Relaxed structures from a DFT study of these cases:
- the reaction C4H12NSi* + H2 → C4H13NSi + H* at a full inhibitor layer of bis(dimethylamino)dimethylsilane (bound by SiMe2(NMe2)2 + H* → SiC4H12N* + C2H7N; 2.0 per nm²) on amorphous TiO2 with 4.1 OH per nm²
- the reaction C4H12NOSi* + H2 → C4H13NOSi + H* at a full inhibitor layer of bis(dimethylamino)dimethylsilane (bound by SiMe2(NMe2)2 + H* → SiC4H12N* + C2H7N; 2.0 per nm²) on amorphous TiO2 with 4.1 OH per nm²
- H2 adsorbed on a full inhibitor layer of bis(dimethylamino)dimethylsilane (bound by SiMe2(NMe2)2 + H* → SiC4H12N* + C2H7N; 2.0 per nm²) on amorphous TiO2 with 4.1 OH per nm²

They can include metastable forms and reference structures, such as a clean host or a free molecule. Learned potentials proposed many of the starting structures, and made any amorphous part.

A slab (C12H41N3O75Si3Ti36), relaxed in r2SCAN+rVV10 with the first 47 atoms held:
170
Lattice="13 0 0 -6.5 11.2583 0 0 0 30" pbc="T T F"
O 7.145 3.862 6
O -3.152 5.491 6.403
O 4.19 3.112 6.476
O 3.922 0.177 6.751
Ti 8.773 4.061 6.781
O -2.293 8.465 6.923
O 9.6 2.466 7.042
Ti 5.65 3.967 7.07
Ti -2.344 6.75 7.475
Ti 3.905 1.723 7.724
O 5.365 5.664 7.66
Ti -2.189 10.043 7.885
O -0.652 6.258 7.987
Ti 9.406 1.253 8.396
O 8.118 4.448 8.43
O 4.618 8.38 8.356
O 4.009 11.092 8.418
O 5.609 2.754 8.466
O 7.615 0.843 8.588
O 2.293 1.978 8.579
O -0.467 9.516 8.633
O -3.709 9.711 8.83
Ti 5.281 6.845 9.042
O 4.681 0.531 9.054
O -3.212 6.684 9.059
O 7.301 7.459 9.077
O 1.489 4.777 9.332
O 6.505 10.214 9.357
Ti 4.756 9.804 9.48
Ti 6.247 1.338 9.596
Ti 8.244 5.801 9.605
Ti 0.101 5.889 9.558
Ti -5.105 9.102 9.731
O 9.809 2.031 9.945
O 3.756 6.204 9.909
Ti 1.299 1.832 10.098
Ti 0.307 9.35 10.187
O 2.165 9.78 10.227
O -0.526 1.768 10.281
O 6.402 5.481 10.282
O 0.693 7.411 10.531
Ti 2.87 4.807 10.566
O -1.097 5.112 10.661
O 4.293 3.589 10.766
O 5.373 8.192 10.752
O -0.17 11.157 10.923
O 1.778 0.325 10.963
O 6.779 2.577 11.064
Ti 10.989 1.42 11.197
O 8.898 5.03 11.152
O 1.803 3.088 11.332
O -1.364 8.975 11.313
O 4.393 10.723 11.267
Ti 5.805 4.263 11.445
O -4.409 8.734 11.416
Ti -2.456 4.942 11.829
Ti 2.673 10.131 11.952
O 8.768 0.712 12.148
O 10.699 3.049 12.148
O 1.955 5.511 12.107
Ti 1.504 7.303 12.312
Ti -2.865 8.571 12.302
O 4.692 5.6 12.382
Ti 5.078 7.515 12.369
O 3.127 8.12 12.369
O 0.947 9.336 12.429
O -2.456 6.764 12.503
Ti 2.162 0.095 12.725
Ti 7.438 1.825 12.661
Ti -0.738 10.375 12.675
O -2.701 10.569 12.75
O 6.812 7.002 12.972
O 11.93 1.195 13.101
Ti 1.854 3.427 13.198
O 6.334 3.885 13.308
O 6.241 0.746 13.463
O 5.451 8.966 13.517
O 2.13 1.667 13.564
O -5.593 10.344 13.563
O -2.219 4.752 13.783
Ti -1.461 3.001 13.881
O 0.483 6.873 13.876
O 0.253 3.695 13.97
H 0.223 5.94 13.955
O -3.781 8.209 14.023
Ti 7.312 8.37 14.007
O 3.52 10.538 14.007
Ti 5.462 10.825 13.967
O 8.375 2.579 14.112
O -1.053 9.218 14.094
O 3.228 4.028 14.226
Ti 4.768 4.946 14.208
Ti -2.979 6.439 14.385
O 4.368 6.656 14.728
H 7.076 0.338 15.001
Ti 7.471 4.136 15.025
O 8.484 5.604 14.982
O 1.479 8.839 15.318
O 10.778 2.43 15.39
Ti -0.306 8.198 15.415
H -2.828 10.807 15.382
O -1.762 6.928 15.52
O 7.853 0.318 15.59
Ti 2.727 10.051 15.594
O 5.867 4.613 15.677
O 6.78 8.034 15.697
O 5.925 11.137 15.661
H 2.883 1.091 15.768
Ti 9.047 1.862 15.775
C 3.188 0.13 16.177
H 2.073 5.712 16.226
Ti 5.073 7.577 16.159
H 0.996 2.411 16.267
O 4.038 9.032 16.386
O 8.162 3.184 16.527
H -0.159 4.833 16.518
H -3.503 8.781 16.584
N -4.444 10.66 16.728
O 9.816 0.352 16.825
Si 0.505 0.071 16.949
H 3.949 0.306 16.95
H 10.782 0.33 16.872
H 3.254 3.313 17.049
H 3.945 3.587 17.045
H 2.51 7.265 16.951
O -0.659 9.043 17.006
C 1.918 6.366 17.09
C 0.61 1.916 17.162
N 0.499 6.713 17.204
C -4.02 9.404 17.322
H -0.383 2.331 17.352
C -0.275 5.477 17.394
H -1.334 5.688 17.517
H 7.85 5.432 17.749
O 5.087 6.709 17.725
H -4.867 8.841 17.705
H 8.996 6.752 17.937
H 1.261 2.173 18.001
H 2.28 5.839 17.982
H -3.306 9.589 18.137
Si 0.028 8.127 18.187
H 0.089 4.924 18.269
H 2.362 9.064 18.287
H 6.099 9.437 18.304
C 6.204 10.517 18.424
H 6.056 3.934 18.52
C 8.342 6.064 18.488
H 5.21 10.916 18.639
C 1.497 8.972 18.946
H 8.977 5.414 19.11
H -2.13 7.286 19.078
Si 5.718 6.291 19.195
H 4.507 4.136 19.332
C 5.554 4.445 19.345
N 7.362 6.78 19.283
H 1.204 9.979 19.256
H -6.17 10.69 19.305
C -1.206 7.682 19.498
H 1.832 8.437 19.838
H -4.363 8.319 19.943
H -1.46 8.575 20.075
H -0.799 6.943 20.192
H 5.999 4.096 20.28
C 7.948 7.566 20.345
H 3.686 6.857 20.424
H 4.755 8.257 20.375
C 4.73 7.173 20.504
H 7.177 8.091 20.908
H 8.523 6.943 21.048
H 5.07 6.936 21.514

A slab (C12H39N3O75Si3Ti36), relaxed in r2SCAN+rVV10 with the first 47 atoms held:
168
Lattice="13 0 0 -6.5 11.2583 0 0 0 30" pbc="T T F"
O 7.145 3.862 6
O -3.152 5.491 6.403
O 4.19 3.112 6.476
O 3.922 0.177 6.751
Ti 8.773 4.061 6.781
O -2.293 8.465 6.923
O 9.6 2.466 7.042
Ti 5.65 3.967 7.07
Ti -2.344 6.75 7.475
Ti 3.905 1.723 7.724
O 5.365 5.664 7.66
Ti -2.189 10.043 7.885
O -0.652 6.258 7.987
Ti 9.406 1.253 8.396
O 8.118 4.448 8.43
O 4.618 8.38 8.356
O 4.009 11.092 8.418
O 5.609 2.754 8.466
O 7.615 0.843 8.588
O 2.293 1.978 8.579
O -0.467 9.516 8.633
O -3.709 9.711 8.83
Ti 5.281 6.845 9.042
O 4.681 0.531 9.054
O -3.212 6.684 9.059
O 7.301 7.459 9.077
O 1.489 4.777 9.332
O 6.505 10.214 9.357
Ti 4.756 9.804 9.48
Ti 6.247 1.338 9.596
Ti 8.244 5.801 9.605
Ti 0.101 5.889 9.558
Ti -5.105 9.102 9.731
O 9.809 2.031 9.945
O 3.756 6.204 9.909
Ti 1.299 1.832 10.098
Ti 0.307 9.35 10.187
O 2.165 9.78 10.227
O -0.526 1.768 10.281
O 6.402 5.481 10.282
O 0.693 7.411 10.531
Ti 2.87 4.807 10.566
O -1.097 5.112 10.661
O 4.293 3.589 10.766
O 5.373 8.192 10.752
O -0.17 11.157 10.923
O 1.778 0.325 10.963
O 6.779 2.578 11.063
Ti 10.989 1.42 11.197
O 8.897 5.029 11.153
O 1.804 3.086 11.334
O -1.366 8.975 11.312
O 4.392 10.723 11.267
Ti 5.805 4.263 11.446
O -4.41 8.735 11.417
Ti -2.456 4.942 11.829
Ti 2.672 10.132 11.951
O 8.767 0.712 12.146
O 10.698 3.05 12.148
O 1.956 5.511 12.108
Ti 1.504 7.302 12.311
Ti -2.865 8.572 12.303
O 4.689 5.598 12.381
Ti 5.078 7.515 12.369
O 3.126 8.121 12.368
O 0.946 9.336 12.428
O -2.459 6.763 12.503
Ti 2.163 0.096 12.725
Ti 7.438 1.826 12.66
Ti -0.739 10.376 12.674
O -2.702 10.57 12.751
O 6.811 7.002 12.974
O 11.928 1.196 13.101
Ti 1.856 3.427 13.201
O 6.333 3.884 13.308
O 6.24 0.747 13.461
O 5.45 8.969 13.514
O 2.137 1.668 13.568
O -5.593 10.347 13.564
O -2.222 4.752 13.784
Ti -1.465 3.001 13.881
H 0.216 5.938 13.948
O 0.482 6.87 13.874
O 0.251 3.693 13.962
O -3.783 8.21 14.025
Ti 7.31 8.372 14.008
O 3.519 10.537 14.006
Ti 5.46 10.826 13.966
O 8.377 2.583 14.108
O -1.055 9.214 14.088
O 3.222 4.031 14.244
Ti 4.763 4.949 14.208
Ti -2.984 6.44 14.385
O 4.36 6.66 14.719
H 7.075 0.339 14.989
Ti 7.466 4.138 15.025
O 8.484 5.603 14.993
O 1.476 8.836 15.316
O 10.776 2.43 15.393
Ti -0.306 8.194 15.409
H -2.825 10.608 15.403
O -1.766 6.927 15.518
O 7.851 0.317 15.58
Ti 2.723 10.05 15.592
H 2.939 0.934 15.718
O 5.864 4.623 15.673
O 6.772 8.032 15.692
O 5.926 11.14 15.66
Ti 9.043 1.859 15.771
H 1.149 2.355 16.163
H 2.115 5.792 16.2
Ti 5.062 7.579 16.155
C -3.296 11.237 16.168
H -0.098 4.807 16.448
O 4.03 9.036 16.391
O 8.149 3.174 16.524
H -3.564 8.668 16.701
N -4.464 10.573 16.728
O 9.805 0.349 16.826
Si 0.524 0.076 16.931
H 3.961 0.158 16.943
H 10.77 0.319 16.893
H 2.494 7.301 17.041
O -0.67 9.03 17.004
C 0.737 1.916 17.074
C 1.916 6.385 17.099
N 0.485 6.691 17.189
H -0.231 2.391 17.251
C -0.256 5.43 17.333
H -1.323 5.606 17.435
C -4.1 9.331 17.389
O 5.079 6.719 17.717
H -4.981 8.801 17.743
H 1.406 2.168 17.901
H 2.257 5.811 17.969
H 7.889 4.879 18.137
H 8.664 6.464 18.07
H 5.945 3.703 18.152
H 0.105 4.87 18.205
Si -0.041 8.075 18.187
H -3.429 9.526 18.238
H 5.915 9.568 18.319
H 4.234 3.965 18.433
H 2.237 9.109 18.373
C 6.184 10.62 18.437
C 8.23 5.713 18.748
H 5.265 11.155 18.691
C 5.229 4.133 18.853
H -2.254 7.238 18.901
C 1.393 8.897 19.033
Si 5.513 5.95 19.122
H -6.144 10.701 19.296
H 9.035 5.341 19.397
C -1.35 7.583 19.404
N 7.146 6.256 19.543
H 1.06 9.847 19.457
H 5.302 3.588 19.797
H 8.058 8.133 19.927
H 1.771 8.28 19.852
H -1.622 8.443 20.02
H -1.004 6.79 20.073
H 3.372 6.306 20.259
C 4.399 6.627 20.454
C 7.585 7.292 20.453
H 4.4 7.719 20.473
H 6.75 7.685 21.031
H 8.328 6.894 21.158
H 4.676 6.264 21.446

A slab (C8H28N2O75Si2Ti36), relaxed in r2SCAN+rVV10 with the first 47 atoms held:
151
Lattice="13 0 0 -6.5 11.2583 0 0 0 30" pbc="T T F"
O 7.145 3.862 6
O -3.152 5.491 6.403
O 4.19 3.112 6.476
O 3.922 0.177 6.751
Ti 8.773 4.061 6.781
O -2.293 8.465 6.923
O 9.6 2.466 7.042
Ti 5.65 3.967 7.07
Ti -2.344 6.75 7.475
Ti 3.905 1.723 7.724
O 5.365 5.664 7.66
Ti -2.189 10.043 7.885
O -0.652 6.258 7.987
Ti 9.406 1.253 8.396
O 8.118 4.448 8.43
O 4.618 8.38 8.356
O 4.009 11.092 8.418
O 5.609 2.754 8.466
O 7.615 0.843 8.588
O 2.293 1.978 8.579
O -0.467 9.516 8.633
O -3.709 9.711 8.83
Ti 5.281 6.845 9.042
O 4.681 0.531 9.054
O -3.212 6.684 9.059
O 7.301 7.459 9.077
O 1.489 4.777 9.332
O 6.505 10.214 9.357
Ti 4.756 9.804 9.48
Ti 6.247 1.338 9.596
Ti 8.244 5.801 9.605
Ti 0.101 5.889 9.558
Ti -5.105 9.102 9.731
O 9.809 2.031 9.945
O 3.756 6.204 9.909
Ti 1.299 1.832 10.098
Ti 0.307 9.35 10.187
O 2.165 9.78 10.227
O -0.526 1.768 10.281
O 6.402 5.481 10.282
O 0.693 7.411 10.531
Ti 2.87 4.807 10.566
O -1.097 5.112 10.661
O 4.293 3.589 10.766
O 5.373 8.192 10.752
O -0.17 11.157 10.923
O 1.778 0.325 10.963
O 6.78 2.576 11.061
Ti 10.99 1.421 11.199
O 8.905 5.039 11.156
O 1.806 3.085 11.334
O -1.377 8.979 11.289
O 4.385 10.724 11.267
Ti 5.805 4.263 11.447
O -4.386 8.74 11.421
Ti -2.452 4.946 11.838
Ti 2.665 10.14 11.959
O 10.705 3.049 12.149
O 1.96 5.515 12.105
O 8.758 0.72 12.154
Ti 1.512 7.301 12.296
Ti -2.844 8.573 12.328
O 4.691 5.599 12.378
Ti 5.076 7.518 12.371
O 3.125 8.132 12.363
O 0.934 9.353 12.432
O -2.438 6.762 12.53
Ti -0.754 10.419 12.625
Ti 2.141 0.081 12.725
Ti 7.44 1.851 12.671
O -2.704 10.604 12.72
O 6.808 6.995 12.981
O 11.917 1.179 13.108
Ti 1.853 3.408 13.202
O 6.342 3.879 13.303
O 6.233 0.759 13.454
O 5.443 8.956 13.532
O 2.107 1.648 13.574
O -5.597 10.323 13.584
O -2.223 4.743 13.791
O 0.475 6.883 13.844
Ti -1.466 2.989 13.888
H 0.215 5.952 13.94
O 0.245 3.686 13.95
Ti 7.311 8.348 14.033
O -1.153 9.193 14.004
O 3.499 10.521 14.023
Ti 5.445 10.812 13.985
O 8.384 2.599 14.112
O -3.775 8.185 14.06
O 3.24 3.996 14.221
Ti 4.756 4.951 14.205
Ti -2.928 6.431 14.425
O 4.312 6.654 14.706
H 7.061 0.362 14.979
Ti 7.48 4.157 15.029
O 8.525 5.61 15.003
Ti -0.347 8.256 15.307
O 10.768 2.414 15.395
O 1.426 8.824 15.353
H -2.895 10.57 15.401
O -1.645 6.858 15.549
O 7.838 0.329 15.566
Ti 2.698 10.042 15.615
H 2.909 0.911 15.724
O 5.878 4.663 15.661
O 6.743 7.996 15.706
O 5.911 11.143 15.672
Ti 9.033 1.863 15.781
H 1.159 2.353 16.13
Ti 5.016 7.562 16.148
C -3.336 11.212 16.174
O 4.011 9.039 16.379
O 8.141 3.19 16.522
H -3.714 8.626 16.718
O 9.777 0.339 16.831
N -4.502 10.579 16.77
H 3.944 0.128 16.929
H 10.738 0.302 16.928
O -0.766 9.053 16.887
Si 0.493 0.107 16.953
C 0.743 1.944 17.053
H -0.205 2.455 17.232
H -1.626 8.906 17.296
C -4.161 9.335 17.429
H 7.753 5.728 17.582
O 4.971 6.692 17.698
H 1.43 2.194 17.866
H -5.033 8.845 17.857
H -3.437 9.515 18.242
H 9.012 6.727 18.3
H 5.997 3.918 18.401
H 5.892 9.62 18.356
C 8.179 6.054 18.532
C 6.145 10.677 18.463
H 5.223 11.208 18.711
H 4.353 4.05 19.021
H 8.594 5.172 19.04
C 5.387 4.359 19.193
Si 5.538 6.212 19.176
N 7.174 6.738 19.328
H -6.186 10.775 19.322
H 5.713 3.941 20.148
H 3.447 6.784 20.312
H -4.493 8.054 20.27
H 4.588 8.119 20.441
C 4.497 7.031 20.48
C 7.722 7.333 20.528
H 6.952 7.866 21.085
H 8.175 6.587 21.2
H 4.758 6.702 21.488
